Relaxed structures: Fm-3m ZrN(100) on Fm-3m LaSb(100)

2 cells of ZrN(100) on 1 of LaSb(100), with [010] along [011]; the film is strained by +0.9% and +0.9% in the plane and −0.1% along its normal. The learned potential PET-MAD placed the film on the substrate, for up to three pairs of terminations. DFT then relaxed up to 6 Å on each side of the interface, with the rest of the substrate held and the rest of the film rigid, and the same atoms of each slab alone.

The interface (4 La, 12 N, 4 Sb and 12 Zr atoms), relaxed in r2SCAN+rVV10:
32
Lattice="4.6235 0 0 0 4.6235 0 0 0 38.4" pbc="T T F"
Sb 4.62 0.015 7.132
La 2.312 2.329 7.293
La 0.005 0.013 10.421
Sb 2.307 2.323 10.45
Sb 0.017 0.007 13.671
La 2.329 2.318 13.682
La 0.038 0.002 16.885
Sb 2.347 2.314 17.106
N 0.048 0.001 19.712
Zr 2.359 0.001 19.781
Zr 0.049 2.313 19.781
N 2.361 2.312 20.017
N 2.36 0.001 22.003
N 0.049 2.313 22.003
Zr 0.048 0.001 22.067
Zr 2.36 2.313 22.143
N 0.049 0.001 24.373
Zr 2.361 0.001 24.373
Zr 0.049 2.313 24.373
N 2.361 2.313 24.373
Zr 0.049 0.001 26.662
N 2.361 0.001 26.662
N 0.049 2.313 26.662
Zr 2.361 2.313 26.662
Zr 2.36 0 28.931
Zr 0.048 2.312 28.931
N 2.361 2.311 28.965
N 0.049 4.623 28.965
Zr 0.049 0 31.108
Zr 2.361 2.312 31.108
N 2.361 0 31.301
N 0.05 2.312 31.301

The slab of Fm-3m LaSb(100) alone (4 La and 4 Sb atoms), relaxed in r2SCAN+rVV10:
8
Lattice="4.6235 0 0 0 4.6235 0 0 0 23.04" pbc="T T F"
Sb 4.62 0.015 6.591
La 2.312 2.329 6.752
La 0.005 0.013 9.88
Sb 2.307 2.323 9.91
Sb 0.005 0.002 13.142
La 2.317 2.313 13.182
La 0.01 4.619 16.333
Sb 2.321 2.307 16.46

The strained slab of Fm-3m ZrN(100) alone (12 N and 12 Zr atoms), relaxed in r2SCAN+rVV10:
24
Lattice="4.6235 0 0 0 4.6235 0 0 0 25.6" pbc="T T F"
N 0.054 0.004 7.065
N 2.366 2.316 7.065
Zr 2.366 0.004 7.226
Zr 0.054 2.316 7.226
Zr 0.054 0.004 9.422
N 2.366 0.004 9.363
N 0.054 2.316 9.363
Zr 2.366 2.316 9.422
N 0.054 0.004 11.656
Zr 2.366 0.004 11.656
Zr 0.054 2.316 11.656
N 2.366 2.316 11.656
Zr 0.054 0.004 13.945
N 2.366 0.004 13.945
N 0.054 2.316 13.945
Zr 2.366 2.316 13.945
N 0.055 0.002 16.248
Zr 2.365 0.003 16.215
Zr 0.053 2.315 16.215
N 2.366 2.314 16.248
Zr 0.054 0.003 18.391
Zr 2.366 2.315 18.391
N 2.367 0.003 18.584
N 0.055 2.315 18.584
